Relaxed crystal structures

(NO2)SbF6 (Cmmm), relaxed in rev-vdW-DF2:
{"group": "Cmmm", "cell": {"a": 6.929, "b": 7.213, "c": 5.625}, "sites": [["Sb", "2a", 0, 0, 0], ["N", "2c", 0.5, 0, 0.5], ["O", "4j", 0, 0.3436, 0.5], ["F", "4i", 0, 0.2648, 0], ["F", "8o", 0.1932, 0, 0.2452]]}

Ba2SnSbN (R3m), relaxed in rev-vdW-DF2:
{"group": "R3m", "cell": {"a": 4.188, "c": 30.428}, "sites": [["N", "3a", 0, 0, 0], ["Ba", "3a", 0, 0, 0.3819], ["Sb", "3a", 0, 0, 0.8061], ["Sn", "3a", 0, 0, 0.1897], ["Ba", "3a", 0, 0, 0.62]]}

BiSbB3N3 (P3), relaxed in rev-vdW-DF2:
{"group": "P3", "cell": {"a": 4.336, "c": 8.798}, "sites": [["B", "3d", 0.3334, 0.0001, 0], ["N", "3d", 0.6667, 0, 0.0005], ["Bi", "1b", "1/3", "2/3", 0.4057], ["Sb", "1c", "2/3", "1/3", 0.592]]}

Sb4B3N3Te3 (P3), relaxed in rev-vdW-DF2:
{"group": "P3", "cell": {"a": 4.333, "c": 18.483}, "sites": [["B", "3d", 0.3333, 0, 0], ["N", "3d", 0.6665, 0, 0], ["Te", "1a", 0, 0, 0.1914], ["Sb", "1b", "1/3", "2/3", 0.2828], ["Te", "1c", "2/3", "1/3", 0.3897], ["Sb", "1a", 0, 0, 0.4964], ["Te", "1b", "1/3", "2/3", 0.5891], ["Sb", "1c", "2/3", "1/3", 0.7238], ["Sb", "1a", 0, 0, 0.8077]]}

GeSb2B6N6Te (P3), relaxed in rev-vdW-DF2:
{"group": "P3", "cell": {"a": 4.33, "c": 15.384}, "sites": [["B", "3d", 0.3333, 0, 0], ["N", "3d", 0.6666, 0, 0.0003], ["N", "3d", 0.3334, 0, 0.2136], ["B", "3d", 0.6667, 0, 0.2134], ["Sb", "1a", 0, 0, 0.4437], ["Sb", "1b", "1/3", "2/3", 0.5451], ["Ge", "1c", "2/3", "1/3", 0.6802], ["Te", "1a", 0, 0, 0.7687]]}

PbSb2B6N6Te (P3), relaxed in rev-vdW-DF2:
{"group": "P3", "cell": {"a": 4.344, "c": 16.075}, "sites": [["B", "3d", 0.3333, 0, 0], ["N", "3d", 0.6666, 0, 0.0003], ["N", "3d", 0.3334, 0, 0.2044], ["B", "3d", 0.6667, 0, 0.2041], ["Sb", "1a", 0, 0, 0.4242], ["Sb", "1b", "1/3", "2/3", 0.5203], ["Pb", "1c", "2/3", "1/3", 0.676], ["Te", "1a", 0, 0, 0.7795]]}

In2Sb2B3N3Te6 (P3), relaxed in rev-vdW-DF2:
{"group": "P3", "cell": {"a": 4.357, "c": 25.358}, "sites": [["B", "3d", 0.3333, 0, 0], ["N", "3d", 0.6667, 0.0001, 0.0003], ["Te", "1a", 0, 0, 0.1386], ["In", "1b", "1/3", "2/3", 0.1925], ["Te", "1b", "1/3", "2/3", 0.301], ["Sb", "1c", "2/3", "1/3", 0.3749], ["Te", "1a", 0, 0, 0.442], ["Te", "1b", "1/3", "2/3", 0.557], ["In", "1c", "2/3", "1/3", 0.6112], ["Te", "1c", "2/3", "1/3", 0.7199], ["Sb", "1a", 0, 0, 0.7937], ["Te", "1b", "1/3", "2/3", 0.8604]]}

In2Sb2B3N3Te6 (P3), relaxed in rev-vdW-DF2:
{"group": "P3", "cell": {"a": 4.333, "c": 23.988}, "sites": [["B", "3d", 0.3333, 0, 0], ["N", "3d", 0.6665, 0, -0.0001], ["Te", "1a", 0, 0, 0.148], ["In", "1b", "1/3", "2/3", 0.2098], ["Te", "1c", "2/3", "1/3", 0.2909], ["Sb", "1a", 0, 0, 0.3728], ["Te", "1b", "1/3", "2/3", 0.4436], ["Te", "1c", "2/3", "1/3", 0.5584], ["In", "1a", 0, 0, 0.6212], ["Te", "1b", "1/3", "2/3", 0.7016], ["Sb", "1c", "2/3", "1/3", 0.7839], ["Te", "1a", 0, 0, 0.8539]]}

Y2Sb2B3N3Te6 (P3), relaxed in rev-vdW-DF2:
{"group": "P3", "cell": {"a": 4.339, "c": 24.631}, "sites": [["B", "3d", 0.3333, 0, 0], ["N", "3d", 0.6665, 0, -0.0005], ["Te", "1a", 0, 0, 0.1422], ["Y", "1b", "1/3", "2/3", 0.2076], ["Te", "1c", "2/3", "1/3", 0.2876], ["Sb", "1a", 0, 0, 0.3717], ["Te", "1b", "1/3", "2/3", 0.4386], ["Te", "1c", "2/3", "1/3", 0.5623], ["Y", "1a", 0, 0, 0.6284], ["Te", "1b", "1/3", "2/3", 0.7081], ["Sb", "1c", "2/3", "1/3", 0.7924], ["Te", "1a", 0, 0, 0.8592]]}

ScInSb2B3N3Te6 (P3), relaxed in rev-vdW-DF2:
{"group": "P3", "cell": {"a": 4.319, "c": 24.253}, "sites": [["B", "3d", 0.3333, 0, 0], ["N", "3d", 0.6666, 0, -0.0002], ["Te", "1a", 0, 0, 0.146], ["Sb", "1b", "1/3", "2/3", 0.2159], ["Te", "1c", "2/3", "1/3", 0.2969], ["In", "1a", 0, 0, 0.3781], ["Te", "1b", "1/3", "2/3", 0.4391], ["Te", "1c", "2/3", "1/3", 0.5685], ["Sc", "1a", 0, 0, 0.6279], ["Te", "1b", "1/3", "2/3", 0.7017], ["Sb", "1c", "2/3", "1/3", 0.787], ["Te", "1a", 0, 0, 0.8552]]}

ScInSb2B3N3Te6 (P3), relaxed in rev-vdW-DF2:
{"group": "P3", "cell": {"a": 4.321, "c": 23.962}, "sites": [["B", "3d", 0.3333, 0, 0], ["N", "3d", 0.6666, 0, -0.0003], ["Te", "1a", 0, 0, 0.1484], ["Sc", "1b", "1/3", "2/3", 0.2079], ["Te", "1c", "2/3", "1/3", 0.2828], ["Sb", "1a", 0, 0, 0.3696], ["Te", "1b", "1/3", "2/3", 0.4391], ["Te", "1c", "2/3", "1/3", 0.5583], ["In", "1a", 0, 0, 0.6213], ["Te", "1b", "1/3", "2/3", 0.7017], ["Sb", "1c", "2/3", "1/3", 0.7847], ["Te", "1a", 0, 0, 0.8549]]}

ScInSb2B3N3Te6 (P3), relaxed in rev-vdW-DF2:
{"group": "P3", "cell": {"a": 4.333, "c": 24.576}, "sites": [["B", "3d", 0.3333, 0, 0], ["N", "3d", 0.6666, 0, -0.0003], ["Te", "1a", 0, 0, 0.1448], ["Sc", "1b", "1/3", "2/3", 0.2032], ["Te", "1c", "2/3", "1/3", 0.2707], ["In", "1c", "2/3", "1/3", 0.3828], ["Te", "1a", 0, 0, 0.4391], ["Te", "1b", "1/3", "2/3", 0.5593], ["Sb", "1c", "2/3", "1/3", 0.6288], ["Te", "1a", 0, 0, 0.7086], ["Sb", "1b", "1/3", "2/3", 0.7898], ["Te", "1c", "2/3", "1/3", 0.8584]]}
